Relaxed structures from a DFT study of O2 adsorbed on Ir(111) precovered with 1.9 CH2CHCH2 per nm²

They can include metastable forms and reference structures, such as a clean host or a free molecule. Learned potentials proposed many of the starting structures, and made any amorphous part.

A slab (C6H10Ir96O2), relaxed in rev-vdW-DF2 with the first 64 atoms held:
114
Lattice="10.9144 0 0 -5.4572 9.4522 0 0 0 27.5" pbc="T T F"
Ir 1.364 0.788 6
Ir 4.093 0.788 6
Ir 6.822 0.788 6
Ir 9.55 0.788 6
Ir 0 3.151 6
Ir 2.729 3.151 6
Ir 5.457 3.151 6
Ir 8.186 3.151 6
Ir -1.364 5.514 6
Ir 1.364 5.514 6
Ir 4.093 5.514 6
Ir 6.822 5.514 6
Ir -2.729 7.877 6
Ir 0 7.877 6
Ir 2.729 7.877 6
Ir 5.457 7.877 6
Ir 0 0 8.228
Ir 2.729 0 8.228
Ir 5.457 0 8.228
Ir 8.186 0 8.228
Ir -1.364 2.363 8.228
Ir 1.364 2.363 8.228
Ir 4.093 2.363 8.228
Ir 6.822 2.363 8.228
Ir -2.729 4.726 8.228
Ir 0 4.726 8.228
Ir 2.729 4.726 8.228
Ir 5.457 4.726 8.228
Ir -4.093 7.089 8.228
Ir -1.364 7.089 8.228
Ir 1.364 7.089 8.228
Ir 4.093 7.089 8.228
Ir 0 1.575 10.456
Ir 2.729 1.575 10.456
Ir 5.457 1.575 10.456
Ir 8.186 1.575 10.456
Ir -1.364 3.938 10.456
Ir 1.364 3.938 10.456
Ir 4.093 3.938 10.456
Ir 6.822 3.938 10.456
Ir -2.729 6.301 10.456
Ir 0 6.301 10.456
Ir 2.729 6.301 10.456
Ir 5.457 6.301 10.456
Ir -4.093 8.665 10.456
Ir -1.364 8.665 10.456
Ir 1.364 8.665 10.456
Ir 4.093 8.665 10.456
Ir 1.364 0.788 12.684
Ir 4.093 0.788 12.684
Ir 6.822 0.788 12.684
Ir 9.55 0.788 12.684
Ir 0 3.151 12.684
Ir 2.729 3.151 12.684
Ir 5.457 3.151 12.684
Ir 8.186 3.151 12.684
Ir -1.364 5.514 12.684
Ir 1.364 5.514 12.684
Ir 4.093 5.514 12.684
Ir 6.822 5.514 12.684
Ir -2.729 7.877 12.684
Ir 0 7.877 12.684
Ir 2.729 7.877 12.684
Ir 5.457 7.877 12.684
Ir 2.745 0.032 14.919
Ir 8.184 0.002 14.908
Ir -1.361 2.369 14.903
Ir 1.393 2.36 14.919
Ir 4.103 2.371 14.885
Ir 6.816 2.357 14.936
Ir -0.015 4.706 14.91
Ir 2.728 4.747 14.912
Ir 5.475 4.719 14.899
Ir 8.19 4.702 14.913
Ir -4.088 7.085 14.88
Ir -1.353 7.085 14.872
Ir 1.375 7.093 14.918
Ir 4.083 7.083 14.895
Ir 5.454 9.445 14.899
Ir 5.49 0.016 14.959
Ir 4.099 3.988 17.036
Ir -0.029 6.284 17.048
Ir -1.369 8.591 17.045
Ir 8.224 1.546 17.055
Ir 0.026 1.554 17.067
Ir 1.382 3.924 17.057
Ir -2.73 6.329 17.054
Ir 5.481 6.308 17.062
Ir -4.087 8.648 17.066
Ir 4.143 8.677 17.063
Ir 2.751 1.559 17.194
Ir 5.434 1.569 17.168
Ir 6.811 3.958 17.154
Ir 2.73 6.27 17.171
Ir 1.357 8.66 17.226
Ir -1.336 3.928 17.272
O 4.818 1.607 19.049
O 3.392 1.583 19.062
C 8.537 3.374 19.28
C 7.172 3.911 19.254
C 2.624 6.47 19.296
C 2.481 7.915 19.297
H 8.632 2.289 19.441
C -1.189 4.149 19.419
H 3.407 8.501 19.413
C 1.245 8.623 19.381
H 7.097 4.935 19.645
H 6.42 3.246 19.698
H -1.295 5.197 19.714
H 1.752 5.923 19.677
H 3.567 6.107 19.72
H 0.364 8.058 19.702
H 6.726 0.198 19.752
H -0.289 3.654 19.792

A slab (C6H10Ir96O2), relaxed in rev-vdW-DF2 with the first 64 atoms held:
114
Lattice="10.9144 0 0 -5.4572 9.4522 0 0 0 27.5" pbc="T T F"
Ir 1.364 0.788 6
Ir 4.093 0.788 6
Ir 6.822 0.788 6
Ir 9.55 0.788 6
Ir 0 3.151 6
Ir 2.729 3.151 6
Ir 5.457 3.151 6
Ir 8.186 3.151 6
Ir -1.364 5.514 6
Ir 1.364 5.514 6
Ir 4.093 5.514 6
Ir 6.822 5.514 6
Ir -2.729 7.877 6
Ir 0 7.877 6
Ir 2.729 7.877 6
Ir 5.457 7.877 6
Ir 0 0 8.228
Ir 2.729 0 8.228
Ir 5.457 0 8.228
Ir 8.186 0 8.228
Ir -1.364 2.363 8.228
Ir 1.364 2.363 8.228
Ir 4.093 2.363 8.228
Ir 6.822 2.363 8.228
Ir -2.729 4.726 8.228
Ir 0 4.726 8.228
Ir 2.729 4.726 8.228
Ir 5.457 4.726 8.228
Ir -4.093 7.089 8.228
Ir -1.364 7.089 8.228
Ir 1.364 7.089 8.228
Ir 4.093 7.089 8.228
Ir 0 1.575 10.456
Ir 2.729 1.575 10.456
Ir 5.457 1.575 10.456
Ir 8.186 1.575 10.456
Ir -1.364 3.938 10.456
Ir 1.364 3.938 10.456
Ir 4.093 3.938 10.456
Ir 6.822 3.938 10.456
Ir -2.729 6.301 10.456
Ir 0 6.301 10.456
Ir 2.729 6.301 10.456
Ir 5.457 6.301 10.456
Ir -4.093 8.665 10.456
Ir -1.364 8.665 10.456
Ir 1.364 8.665 10.456
Ir 4.093 8.665 10.456
Ir 1.364 0.788 12.684
Ir 4.093 0.788 12.684
Ir 6.822 0.788 12.684
Ir 9.55 0.788 12.684
Ir 0 3.151 12.684
Ir 2.729 3.151 12.684
Ir 5.457 3.151 12.684
Ir 8.186 3.151 12.684
Ir -1.364 5.514 12.684
Ir 1.364 5.514 12.684
Ir 4.093 5.514 12.684
Ir 6.822 5.514 12.684
Ir -2.729 7.877 12.684
Ir 0 7.877 12.684
Ir 2.729 7.877 12.684
Ir 5.457 7.877 12.684
Ir 0.004 0.004 14.899
Ir 2.733 0.004 14.885
Ir 5.463 0.003 14.893
Ir 8.191 0.012 14.894
Ir 1.358 2.348 14.913
Ir 9.552 2.341 14.912
Ir 4.099 2.388 14.931
Ir 6.835 2.38 14.947
Ir -2.718 4.711 14.877
Ir 0.014 4.718 14.876
Ir 2.751 4.727 14.918
Ir 5.477 4.7 14.93
Ir -4.072 7.067 14.923
Ir -1.377 7.069 14.926
Ir 1.378 7.087 14.902
Ir 4.093 7.085 14.892
Ir -1.296 3.944 17.028
Ir 1.348 3.932 17.049
Ir 5.448 6.345 17.031
Ir 4.098 8.639 17.04
Ir 2.751 1.542 17.063
Ir 5.464 1.53 17.076
Ir 0.008 6.297 17.066
Ir -4.065 8.663 17.07
Ir -1.353 8.667 17.076
Ir 1.358 8.659 17.062
Ir 8.187 1.568 17.161
Ir 4.095 3.915 17.241
Ir 6.848 3.963 17.158
Ir -2.73 6.292 17.186
Ir 2.7 6.309 17.177
Ir 0.033 1.566 17.283
O 7.18 4.472 19.044
O -3.051 5.734 19.058
C 9.918 1.044 19.295
C 8.549 1.57 19.262
C 4.082 5.124 19.275
C 2.912 6.005 19.278
C 0.187 1.828 19.427
C 4.041 3.706 19.398
H 5.065 5.599 19.411
H 4.564 9.414 19.461
H 8.45 2.601 19.628
H 7.814 0.897 19.722
H 0.076 2.88 19.707
H 3.101 3.245 19.718
H 4.945 3.201 19.747
H 1.999 5.537 19.67
H 3.098 6.982 19.741
H 1.088 1.34 19.806

A slab (C6H10Ir96O2), relaxed in rev-vdW-DF2 with the first 64 atoms held:
114
Lattice="10.9144 0 0 -5.4572 9.4522 0 0 0 27.5" pbc="T T F"
Ir 1.364 0.788 6
Ir 4.093 0.788 6
Ir 6.822 0.788 6
Ir 9.55 0.788 6
Ir 0 3.151 6
Ir 2.729 3.151 6
Ir 5.457 3.151 6
Ir 8.186 3.151 6
Ir -1.364 5.514 6
Ir 1.364 5.514 6
Ir 4.093 5.514 6
Ir 6.822 5.514 6
Ir -2.729 7.877 6
Ir 0 7.877 6
Ir 2.729 7.877 6
Ir 5.457 7.877 6
Ir 0 0 8.228
Ir 2.729 0 8.228
Ir 5.457 0 8.228
Ir 8.186 0 8.228
Ir -1.364 2.363 8.228
Ir 1.364 2.363 8.228
Ir 4.093 2.363 8.228
Ir 6.822 2.363 8.228
Ir -2.729 4.726 8.228
Ir 0 4.726 8.228
Ir 2.729 4.726 8.228
Ir 5.457 4.726 8.228
Ir -4.093 7.089 8.228
Ir -1.364 7.089 8.228
Ir 1.364 7.089 8.228
Ir 4.093 7.089 8.228
Ir 0 1.575 10.456
Ir 2.729 1.575 10.456
Ir 5.457 1.575 10.456
Ir 8.186 1.575 10.456
Ir -1.364 3.938 10.456
Ir 1.364 3.938 10.456
Ir 4.093 3.938 10.456
Ir 6.822 3.938 10.456
Ir -2.729 6.301 10.456
Ir 0 6.301 10.456
Ir 2.729 6.301 10.456
Ir 5.457 6.301 10.456
Ir -4.093 8.665 10.456
Ir -1.364 8.665 10.456
Ir 1.364 8.665 10.456
Ir 4.093 8.665 10.456
Ir 1.364 0.788 12.684
Ir 4.093 0.788 12.684
Ir 6.822 0.788 12.684
Ir 9.55 0.788 12.684
Ir 0 3.151 12.684
Ir 2.729 3.151 12.684
Ir 5.457 3.151 12.684
Ir 8.186 3.151 12.684
Ir -1.364 5.514 12.684
Ir 1.364 5.514 12.684
Ir 4.093 5.514 12.684
Ir 6.822 5.514 12.684
Ir -2.729 7.877 12.684
Ir 0 7.877 12.684
Ir 2.729 7.877 12.684
Ir 5.457 7.877 12.684
Ir 5.473 0 14.892
Ir 8.197 0.001 14.924
Ir 1.385 2.339 14.94
Ir 6.846 2.342 14.949
Ir -1.364 2.366 14.899
Ir 4.116 2.358 14.901
Ir -2.716 4.732 14.891
Ir 0.007 4.737 14.905
Ir 2.73 4.729 14.881
Ir 5.467 4.721 14.891
Ir -4.081 7.083 14.903
Ir 1.351 7.08 14.914
Ir 4.094 7.103 14.914
Ir -2.725 9.444 14.878
Ir 5.445 9.441 14.894
Ir -1.354 7.095 14.962
Ir -1.355 3.92 17.041
Ir 1.357 8.637 17.045
Ir 0.023 1.589 17.058
Ir 2.705 1.555 17.133
Ir 5.471 1.592 17.132
Ir 1.399 3.926 17.072
Ir 4.09 3.966 17.065
Ir 6.813 3.956 17.062
Ir 2.746 6.276 17.063
Ir 5.467 6.279 17.073
Ir -4.122 8.644 17.051
Ir -1.408 8.694 17.086
Ir -2.746 6.297 17.179
Ir 4.086 8.629 17.169
Ir 8.189 1.588 17.254
Ir 0.023 6.289 17.282
O 3.652 0.509 18.787
O 4.924 1.226 19.018
C 9.243 0.921 19.286
C -0.939 5.818 19.3
C -2.329 6.305 19.27
C 3.947 8.92 19.278
H -0.752 1.512 19.424
C 7.998 1.604 19.404
C 0.213 6.65 19.416
H -0.802 4.746 19.498
H -2.443 7.329 19.649
H 7.12 1.028 19.713
H -3.04 5.619 19.748
H 0.065 7.706 19.665
H 3.079 8.374 19.669
H 4.886 8.575 19.728
H 8.01 2.635 19.769
H 1.137 6.21 19.797

A slab (C6H10Ir96O2), relaxed in rev-vdW-DF2 with the first 64 atoms held:
114
Lattice="10.9144 0 0 -5.4572 9.4522 0 0 0 27.5" pbc="T T F"
Ir 1.364 0.788 6
Ir 4.093 0.788 6
Ir 6.822 0.788 6
Ir 9.55 0.788 6
Ir 0 3.151 6
Ir 2.729 3.151 6
Ir 5.457 3.151 6
Ir 8.186 3.151 6
Ir -1.364 5.514 6
Ir 1.364 5.514 6
Ir 4.093 5.514 6
Ir 6.822 5.514 6
Ir -2.729 7.877 6
Ir 0 7.877 6
Ir 2.729 7.877 6
Ir 5.457 7.877 6
Ir 0 0 8.228
Ir 2.729 0 8.228
Ir 5.457 0 8.228
Ir 8.186 0 8.228
Ir -1.364 2.363 8.228
Ir 1.364 2.363 8.228
Ir 4.093 2.363 8.228
Ir 6.822 2.363 8.228
Ir -2.729 4.726 8.228
Ir 0 4.726 8.228
Ir 2.729 4.726 8.228
Ir 5.457 4.726 8.228
Ir -4.093 7.089 8.228
Ir -1.364 7.089 8.228
Ir 1.364 7.089 8.228
Ir 4.093 7.089 8.228
Ir 0 1.575 10.456
Ir 2.729 1.575 10.456
Ir 5.457 1.575 10.456
Ir 8.186 1.575 10.456
Ir -1.364 3.938 10.456
Ir 1.364 3.938 10.456
Ir 4.093 3.938 10.456
Ir 6.822 3.938 10.456
Ir -2.729 6.301 10.456
Ir 0 6.301 10.456
Ir 2.729 6.301 10.456
Ir 5.457 6.301 10.456
Ir -4.093 8.665 10.456
Ir -1.364 8.665 10.456
Ir 1.364 8.665 10.456
Ir 4.093 8.665 10.456
Ir 1.364 0.788 12.684
Ir 4.093 0.788 12.684
Ir 6.822 0.788 12.684
Ir 9.55 0.788 12.684
Ir 0 3.151 12.684
Ir 2.729 3.151 12.684
Ir 5.457 3.151 12.684
Ir 8.186 3.151 12.684
Ir -1.364 5.514 12.684
Ir 1.364 5.514 12.684
Ir 4.093 5.514 12.684
Ir 6.822 5.514 12.684
Ir -2.729 7.877 12.684
Ir 0 7.877 12.684
Ir 2.729 7.877 12.684
Ir 5.457 7.877 12.684
Ir 0.007 0.002 14.919
Ir 2.72 0.001 14.894
Ir 8.197 0.01 14.894
Ir 1.354 2.347 14.918
Ir 9.551 2.345 14.916
Ir 4.098 2.382 14.928
Ir 6.833 2.356 14.903
Ir -2.727 4.75 14.926
Ir 0.01 4.714 14.879
Ir 2.746 4.722 14.917
Ir 5.454 4.71 14.899
Ir -1.356 7.091 14.882
Ir 1.385 7.083 14.903
Ir 4.091 7.085 14.907
Ir 6.815 7.093 14.903
Ir -0.018 9.437 14.934
Ir 5.489 6.28 17.043
Ir 4.104 8.624 17.049
Ir 5.477 1.543 17.07
Ir 2.758 1.578 17.052
Ir 1.35 3.925 17.053
Ir 6.853 3.934 17.062
Ir -1.342 3.955 17.055
Ir -2.666 6.281 17.126
Ir 0.053 6.265 17.058
Ir -4.085 8.649 17.117
Ir -1.318 8.626 17.131
Ir 1.388 8.653 17.063
Ir 8.176 1.583 17.175
Ir 2.727 6.303 17.187
Ir 0.029 1.575 17.251
Ir 4.131 3.907 17.279
O -2.26 7.618 18.786
O -3.54 8.339 19.003
C 9.93 0.986 19.268
C 8.577 1.551 19.272
C 4.104 5.054 19.293
C 2.959 5.975 19.278
C 0.227 1.722 19.403
C 4.008 3.638 19.423
H 4.545 9.346 19.401
H 5.092 5.507 19.46
H 7.829 0.898 19.74
H 1.115 1.18 19.741
H 8.527 2.577 19.66
H 0.159 2.765 19.728
H 3.043 3.213 19.714
H 2.032 5.534 19.67
H 4.876 3.086 19.791
H 3.173 6.942 19.751

A slab (C6H10Ir96O2), relaxed in rev-vdW-DF2 with the first 64 atoms held:
114
Lattice="10.9144 0 0 -5.4572 9.4522 0 0 0 27.5" pbc="T T F"
Ir 1.364 0.788 6
Ir 4.093 0.788 6
Ir 6.822 0.788 6
Ir 9.55 0.788 6
Ir 0 3.151 6
Ir 2.729 3.151 6
Ir 5.457 3.151 6
Ir 8.186 3.151 6
Ir -1.364 5.514 6
Ir 1.364 5.514 6
Ir 4.093 5.514 6
Ir 6.822 5.514 6
Ir -2.729 7.877 6
Ir 0 7.877 6
Ir 2.729 7.877 6
Ir 5.457 7.877 6
Ir 0 0 8.228
Ir 2.729 0 8.228
Ir 5.457 0 8.228
Ir 8.186 0 8.228
Ir -1.364 2.363 8.228
Ir 1.364 2.363 8.228
Ir 4.093 2.363 8.228
Ir 6.822 2.363 8.228
Ir -2.729 4.726 8.228
Ir 0 4.726 8.228
Ir 2.729 4.726 8.228
Ir 5.457 4.726 8.228
Ir -4.093 7.089 8.228
Ir -1.364 7.089 8.228
Ir 1.364 7.089 8.228
Ir 4.093 7.089 8.228
Ir 0 1.575 10.456
Ir 2.729 1.575 10.456
Ir 5.457 1.575 10.456
Ir 8.186 1.575 10.456
Ir -1.364 3.938 10.456
Ir 1.364 3.938 10.456
Ir 4.093 3.938 10.456
Ir 6.822 3.938 10.456
Ir -2.729 6.301 10.456
Ir 0 6.301 10.456
Ir 2.729 6.301 10.456
Ir 5.457 6.301 10.456
Ir -4.093 8.665 10.456
Ir -1.364 8.665 10.456
Ir 1.364 8.665 10.456
Ir 4.093 8.665 10.456
Ir 1.364 0.788 12.684
Ir 4.093 0.788 12.684
Ir 6.822 0.788 12.684
Ir 9.55 0.788 12.684
Ir 0 3.151 12.684
Ir 2.729 3.151 12.684
Ir 5.457 3.151 12.684
Ir 8.186 3.151 12.684
Ir -1.364 5.514 12.684
Ir 1.364 5.514 12.684
Ir 4.093 5.514 12.684
Ir 6.822 5.514 12.684
Ir -2.729 7.877 12.684
Ir 0 7.877 12.684
Ir 2.729 7.877 12.684
Ir 5.457 7.877 12.684
Ir 2.739 0.017 14.917
Ir 5.462 0.002 14.899
Ir 8.184 0.005 14.894
Ir 1.363 2.358 14.883
Ir 6.821 2.358 14.924
Ir 9.532 2.358 14.901
Ir -2.718 4.738 14.891
Ir 0.019 4.708 14.92
Ir 2.716 4.701 14.92
Ir 5.468 4.727 14.882
Ir -4.082 7.079 14.913
Ir -1.381 7.077 14.928
Ir 1.371 7.097 14.908
Ir 4.108 7.077 14.903
Ir -5.453 9.443 14.875
Ir 4.103 2.336 14.961
Ir -0.035 1.539 17.033
Ir 6.844 3.947 17.037
Ir 4.148 3.984 17.041
Ir -1.341 3.931 17.054
Ir 0.03 6.296 17.072
Ir 2.743 6.304 17.069
Ir 1.37 8.62 17.064
Ir -4.095 8.701 17.051
Ir -1.358 8.657 17.061
Ir 4.109 8.658 17.061
Ir 2.722 1.592 17.184
Ir 5.459 1.582 17.238
Ir 8.22 1.583 17.17
Ir 1.39 3.932 17.191
Ir 5.455 6.324 17.184
Ir -2.695 6.307 17.287
O 2.374 2.126 19.059
O 1.694 3.373 19.063
C 6.626 0.965 19.289
C 7.972 1.521 19.287
C 7.233 5.797 19.303
C 5.856 6.312 19.279
C 5.421 1.72 19.392
C -2.509 6.596 19.426
H 1.087 9.325 19.412
H 7.344 4.719 19.483
H 8.733 0.851 19.704
H 8.049 2.534 19.703
H 5.506 2.764 19.712
H 5.765 7.338 19.659
H -2.627 7.651 19.693
H 4.527 1.215 19.763
H 5.127 5.64 19.753
H -1.592 6.13 19.795
